Relaxed crystal structures

Ag2SO4 (Fddd), relaxed in r2SCAN+D4:
{"group": "Fddd", "origin": 2, "cell": {"a": 5.537, "b": 12.549, "c": 10.855}, "sites": [["Ag", "16g", 0.125, 0.125, 0.4266], ["S", "8a", 0.125, 0.125, 0.125], ["O", "32h", -0.0275, 0.0564, 0.2051]]}

Ag2SeO4 (Fddd), relaxed in r2SCAN+D4:
{"group": "Fddd", "origin": 2, "cell": {"a": 5.779, "b": 12.834, "c": 10.95}, "sites": [["Ag", "16g", 0.125, 0.125, 0.4274], ["Se", "8a", 0.125, 0.125, 0.125], ["O", "32h", -0.0353, 0.0508, 0.2152]]}

Li2SeO4 (Fddd), relaxed in r2SCAN+D4:
{"group": "Fddd", "origin": 2, "cell": {"a": 5.851, "b": 10.998, "c": 9.59}, "sites": [["Li", "16g", 0.125, 0.125, 0.4358], ["Se", "8a", 0.125, 0.125, 0.125], ["O", "32h", -0.032, 0.0423, 0.2312]]}

Li4TeCl2 (Fddd), relaxed in r2SCAN+D4:
{"group": "Fddd", "origin": 2, "cell": {"a": 7.844, "b": 12.669, "c": 11.353}, "sites": [["Li", "32h", 0.1668, -0.0061, -0.0726], ["Te", "8a", 0.125, 0.125, 0.125], ["Cl", "16g", 0.125, 0.125, 0.4782]]}

Ag2ZnI4 (Fddd), relaxed in r2SCAN+D4:
{"group": "Fddd", "origin": 2, "cell": {"a": 9.458, "b": 14.59, "c": 14.304}, "sites": [["Ag", "16g", 0.125, 0.125, 0.3928], ["Zn", "8a", 0.125, 0.125, 0.125], ["I", "32h", -0.028, 0.0288, 0.2418]]}

Ag2ZnBr4 (Fddd), relaxed in r2SCAN+D4:
{"group": "Fddd", "origin": 2, "cell": {"a": 8.332, "b": 14.328, "c": 13.242}, "sites": [["Ag", "16g", 0.125, 0.125, 0.4091], ["Zn", "8a", 0.125, 0.125, 0.125], ["Br", "32h", -0.0301, 0.0343, 0.2434]]}

Ag2ZnCl4 (Fddd), relaxed in r2SCAN+D4:
{"group": "Fddd", "origin": 2, "cell": {"a": 7.694, "b": 13.996, "c": 12.488}, "sites": [["Ag", "16g", 0.125, 0.125, 0.4201], ["Zn", "8a", 0.125, 0.125, 0.125], ["Cl", "32h", -0.0292, 0.0366, 0.2436]]}

ZnGa2Br4 (Fddd), relaxed in r2SCAN+D4:
{"group": "Fddd", "origin": 2, "cell": {"a": 8.507, "b": 17.429, "c": 12.812}, "sites": [["Ga", "16g", 0.125, 0.125, 0.4325], ["Zn", "8a", 0.125, 0.125, 0.125], ["Br", "32h", -0.0313, 0.048, 0.2412]]}
